Relaxed crystal structures

MgIn2F4 (Imm2), relaxed in r2SCAN:
{"group": "Imm2", "cell": {"a": 3.944, "b": 15.479, "c": 3.978}, "sites": [["Mg", "2a", 0, 0, 0], ["F", "2a", 0, 0, 0.4892], ["F", "2b", 0, 0.5, 0.4531], ["F", "4d", 0, 0.1266, 0.9661], ["In", "4d", 0, 0.352, 0.115]]}

CeMgF6 (R-3), relaxed in r2SCAN:
{"group": "R-3", "cell": {"a": 5.488, "c": 14.483}, "sites": [["Ce", "3a", 0, 0, 0], ["Mg", "3b", 0, 0, 0.5], ["F", "18f", 0.0172, 0.4025, 0.2464]]}

Mg3Zr2F14 (C2/m), relaxed in r2SCAN:
{"group": "C2/m", "cell": {"a": 9.919, "b": 5.616, "c": 12.207, "beta": 102.64}, "sites": [["Mg", "2a", 0, 0, 0], ["Mg", "4i", 0.444, 0, 0.3802], ["Zr", "4i", 0.7214, 0, 0.1922], ["F", "4i", 0.8613, 0, 0.0952], ["F", "8j", 0.1079, 0.2498, 0.0952], ["F", "4i", 0.5861, 0, 0.2939], ["F", "8j", 0.8273, 0.26, 0.2864], ["F", "4h", 0, 0.2798, 0.5]]}

MgTiF6 (Imma), relaxed in r2SCAN:
{"group": "Imma", "cell": {"a": 7.39, "b": 7.201, "c": 10.566}, "sites": [["Mg", "4a", 0, 0, 0], ["Ti", "4c", 0.25, 0.25, 0.25], ["F", "4e", 0, 0.25, 0.9479], ["F", "4e", 0, 0.25, 0.3087], ["F", "16j", 0.1898, 0.0699, 0.1337]]}

MgThF6 (R-3), relaxed in r2SCAN:
{"group": "R-3", "cell": {"a": 5.45, "c": 14.807}, "sites": [["Th", "3a", 0, 0, 0], ["Mg", "3b", 0, 0, 0.5], ["F", "18f", 0.0257, 0.3889, 0.2453]]}
